Relaxed structures from a DFT study of the etch step HF(g) → F (on 1 Zr) + H (on 1 O) (HF splitting its H-F bond, starting over Zr and O) on bare monoclinic ZrO2(001)

They can include metastable forms, forms that only their symmetry keeps from distorting, and reference structures, such as a clean host or a free molecule. Many lattices were held, and may come from another functional. Learned potentials proposed many of the starting structures, and made any amorphous part.

A slab (1 F, 1 H, 64 O and 32 Zr atoms), relaxed in r2SCAN+rVV10 with the first 24 atoms held:
98
Lattice="10.2553 0 0 0 10.4642 0 0 0 25" pbc="T T F"
O 4.068 3.734 6
O 9.196 3.734 6
O 4.068 8.966 6
O 9.196 8.966 6
O 1.314 1.067 6.239
O 6.441 1.067 6.239
O 1.314 6.299 6.239
O 6.441 6.299 6.239
Zr 2.827 5.001 6.896
Zr 7.954 5.001 6.896
Zr 2.827 10.233 6.896
Zr 7.954 10.233 6.896
Zr 0.121 2.426 7.085
Zr 5.249 2.426 7.085
Zr 0.121 7.658 7.085
Zr 5.249 7.658 7.085
O 1.55 3.726 7.686
O 6.678 3.726 7.686
O 1.55 8.959 7.686
O 6.678 8.959 7.686
O 3.697 1.302 7.989
O 8.825 1.302 7.989
O 3.697 6.534 7.989
O 8.825 6.534 7.989
O 3.948 4.001 8.619
O 9.082 3.983 8.603
O 3.953 9.221 8.623
O 9.087 9.23 8.582
O 0.926 1.592 8.972
O 6.055 1.577 8.986
O 0.936 6.811 8.955
O 6.056 6.81 8.971
Zr 2.489 2.842 9.509
Zr 7.62 2.84 9.505
Zr 2.491 8.068 9.512
Zr 7.633 8.063 9.481
Zr 4.811 0.226 9.832
Zr 9.929 0.24 9.806
Zr 4.792 5.486 9.82
Zr 9.958 5.452 9.8
O 6.34 4.188 10.343
O 1.254 9.452 10.321
O 1.228 4.159 10.371
O 6.333 9.367 10.37
O 3.265 1.328 10.748
O 8.373 1.319 10.746
O 3.265 6.56 10.728
O 8.419 6.551 10.707
O 8.764 9.129 11.142
O 8.719 3.873 11.225
O 3.603 3.899 11.259
O 3.639 9.146 11.277
O 0.572 6.29 11.588
O 5.628 1.02 11.69
O 0.498 1.058 11.664
O 5.662 6.316 11.686
Zr 7.192 4.97 12.139
Zr 2.088 5.027 12.191
Zr 7.225 10.187 12.155
Zr 2.085 10.263 12.156
Zr 9.579 7.661 12.397
Zr 4.38 2.398 12.493
Zr 9.46 2.367 12.526
Zr 4.473 7.707 12.547
O 0.923 8.835 12.927
O 5.896 3.683 13.019
O 0.665 3.805 13.077
O 6.006 8.941 13.173
O 8.079 6.488 13.308
O 7.974 1.184 13.401
O 2.802 1.359 13.389
O 3.006 6.531 13.364
O 8.515 9.073 13.757
O 8.262 3.891 13.913
O 3.112 4.004 13.975
O 3.182 9.267 14.04
O 0.25 6.74 14.219
O 0.068 1.562 14.345
O 5.213 1.563 14.385
O 5.365 6.872 14.462
Zr 7.164 7.755 14.783
Zr 1.545 2.842 14.859
Zr 6.679 2.872 14.936
Zr 1.622 8.081 14.872
Zr 9.379 5.281 14.953
Zr 9.002 0.182 15.136
Zr 4.021 5.53 15.097
Zr 3.794 0.432 15.168
O 0.418 9.452 15.653
O 5.47 4.22 15.773
O 0.484 4.168 15.867
O 8.092 6.397 15.924
O 7.893 1.677 15.982
O 2.75 6.758 15.983
O 2.611 1.657 16.075
O 7.465 9.371 16.074
F 4.833 9.881 16.5
H 6.746 9.746 16.607
